Relaxed surfaces of Sc2TeS2 (Fddd)

Miller indices refer to the conventional cell with roughly a = 11.3 Å, b = 7.6 Å, c = 22.8 Å. A slab's termination, or an adsorbate's site, needn't be the most stable one. Unless it was free, the lattice is the bulk crystal's, which may come from another functional.

A (013) slab (32 S, 32 Sc and 16 Te atoms), relaxed in r2SCAN:
80
Lattice="11.431 0 0 0 16.0213 0 0 0 23.1937" pbc="T T F"
Te 7.062 3.951 6.955
Te 10.084 11.962 6.955
Te 1.372 4.081 7.272
Te 4.344 12.092 7.272
S 4.586 6.636 7.484
S 1.129 14.647 7.484
Sc 1.465 1.124 7.734
S 10.265 1.304 7.716
S 3.963 1.548 7.693
Sc 9.863 3.979 7.744
S 9.636 6.44 7.685
Sc 4.25 9.135 7.734
S 6.881 9.315 7.716
S 1.752 9.559 7.693
Sc 7.284 11.989 7.744
S 7.51 14.451 7.685
Sc 4.3 4.094 7.826
Sc 7.098 6.682 7.845
Sc 1.416 12.104 7.826
Sc 10.049 14.693 7.845
Sc 4.302 1.295 10.146
Te 7.158 1.541 10.073
Sc 1.414 9.306 10.146
Te 9.988 9.552 10.073
S 10.232 3.994 10.19
Sc 9.972 6.623 10.155
S 6.915 12.005 10.19
Sc 7.174 14.634 10.155
Sc 9.983 1.39 10.289
S 4.035 3.92 10.297
Sc 1.419 4.203 10.288
S 7.355 6.804 10.338
Sc 7.164 9.4 10.289
S 1.681 11.931 10.297
Sc 4.297 12.214 10.288
S 9.791 14.814 10.338
S 1.155 6.723 10.396
S 4.56 14.734 10.396
Te 1.417 1.315 10.504
Te 4.298 9.325 10.504
Te 4.298 6.741 12.69
Te 1.417 14.751 12.69
S 4.56 1.332 12.798
S 1.155 9.343 12.798
S 9.791 1.251 12.855
Sc 4.297 3.852 12.906
S 1.681 4.135 12.897
Sc 7.164 6.666 12.905
S 7.355 9.262 12.855
Sc 1.419 11.863 12.906
S 4.035 12.146 12.897
Sc 9.983 14.676 12.905
Sc 7.174 1.432 13.039
S 6.915 4.061 13.004
Sc 1.414 6.76 13.047
Sc 9.972 9.443 13.039
S 10.232 12.072 13.004
Sc 4.302 14.771 13.047
Te 9.988 6.514 13.12
Te 7.158 14.525 13.12
Sc 10.049 1.373 15.348
Sc 7.098 9.384 15.348
Sc 1.416 3.962 15.368
Sc 4.3 11.972 15.368
S 7.51 1.615 15.508
Sc 7.284 4.077 15.45
S 1.752 6.507 15.501
S 6.881 6.751 15.478
Sc 4.25 6.931 15.46
S 9.636 9.626 15.508
Sc 9.863 12.087 15.45
S 3.963 14.518 15.501
S 10.265 14.761 15.478
Sc 1.465 14.942 15.46
S 1.129 1.419 15.71
S 4.586 9.43 15.71
Te 4.344 3.974 15.922
Te 1.372 11.984 15.922
Te 10.084 4.104 16.238
Te 7.062 12.115 16.238

A (111) slab (16 S, 16 Sc and 8 Te atoms), relaxed in r2SCAN:
40
Lattice="6.8561 0 0 -2.0915 11.7299 0 0 0 27.7507" pbc="T T F"
S -0.374 5.539 7.586
Te -1.504 9.356 8.251
Sc -0.336 3.636 8.938
S 1.982 11.113 9.285
Sc -0.628 6.965 9.524
S 0.543 1.408 9.778
Te 3.897 3.271 9.823
Sc 3.28 9.169 10.153
Sc -0.265 10.908 10.411
S 0.418 4.88 10.902
Sc 5.115 0.81 11.027
S 4.26 6.913 11.114
Te 0.809 8.464 11.525
Sc 1.686 2.743 11.692
S 4.403 10.452 11.915
Sc 5.07 4.671 12.189
S 2.897 0.614 12.425
Sc 5.227 8.305 13.14
Te 6.228 2.238 13.294
S 2.987 3.992 13.562
S -0.896 6.039 14.189
Te 2.72 7.793 14.457
Sc 3.721 1.726 14.611
S -0.806 9.417 15.326
Sc 3.877 5.359 15.561
S 2.453 11.308 15.835
Sc 0.406 7.288 16.059
Te 1.283 1.567 16.226
S 4.687 3.118 16.637
Sc 3.832 9.221 16.724
S 1.673 5.151 16.849
Sc 0.265 10.853 17.34
Sc 5.667 0.861 17.598
Te 5.051 6.76 17.927
S 1.549 8.622 17.973
Sc 2.719 3.066 18.226
S 4.874 10.648 18.466
Sc 2.428 6.395 18.812
Te 3.596 0.675 19.499
S 2.465 4.492 20.165

A (012) slab (32 S, 32 Sc and 16 Te atoms), relaxed in r2SCAN:
80
Lattice="11.431 0 0 5.7155 13.6009 0 0 0 27.2282" pbc="T T F"
S 12.359 8.053 7.387
S 7.58 8.235 7.643
Te 9.939 5.253 7.678
Te 4.312 5.904 7.759
Sc 10.078 7.995 8.009
Sc 7.186 5.86 8.295
Sc 12.817 5.862 8.259
S 1.761 3.359 8.793
Sc 4.254 3.175 8.908
S 6.874 3.34 8.914
S 4.631 0.7 9.068
Te 12.826 11.611 9.092
Te 7.16 11.961 9.342
S 9.662 0.642 9.354
Sc 7.137 0.842 9.5
Sc 15.621 11.835 9.799
Sc 10.087 11.978 9.901
Sc 7.187 9.088 9.969
S 4.553 9.23 10.209
S 9.793 9.357 10.156
S 13.095 6.368 10.711
S 6.882 6.491 10.668
Sc 4.262 6.706 10.686
Sc 12.86 3.801 11.208
Te 9.98 4.048 11.156
Sc 7.151 3.979 11.423
Te 4.296 3.93 11.594
Sc 9.968 1.214 11.777
S 7.349 1.419 11.929
S 1.156 1.341 11.981
S 15.961 12.247 12.22
S 9.761 12.182 12.35
Sc 7.152 12.427 12.293
Te 12.862 9.815 12.536
Sc 10.027 9.56 12.742
Te 7.157 9.609 12.847
Sc 4.288 9.714 12.753
Sc 12.836 6.953 13.221
S 4.026 7.21 13.226
S 10.253 7.089 13.445
S 12.609 4.403 13.783
S 7.405 4.282 14.002
Sc 10.026 4.539 14.007
Te 4.274 1.884 14.381
Sc 7.143 1.778 14.475
Sc 1.404 1.932 14.487
Te 10 1.677 14.693
Sc 9.995 12.666 14.935
S 7.386 12.911 14.878
S 12.617 12.846 15.008
S 10.275 10.151 15.247
S 15.513 10.073 15.3
Sc 12.894 10.278 15.451
Te 7.135 7.563 15.635
Sc 4.28 7.514 15.805
Sc 10.002 7.691 16.02
Te 12.882 7.445 16.073
Sc 7.169 4.786 16.542
S 9.767 5.125 16.517
S 4.549 5.001 16.56
S 6.878 2.263 17.019
S 1.638 2.136 17.072
Sc 4.244 2.404 17.259
Sc 7.059 13.115 17.327
Sc 12.957 13.258 17.429
Sc 15.725 10.65 17.729
S 13.2 10.85 17.874
Te 9.987 13.132 17.886
Te 15.752 13.482 18.136
S 6.8 10.793 18.16
S 4.557 8.153 18.314
Sc 7.177 8.317 18.32
S 9.67 8.133 18.435
Sc 4.245 5.632 18.933
Sc 10.045 5.63 18.97
Sc 12.784 3.497 19.219
Te 7.119 5.589 19.47
S 3.851 3.257 19.586
Te 12.922 6.239 19.55
S 10.503 3.439 19.841
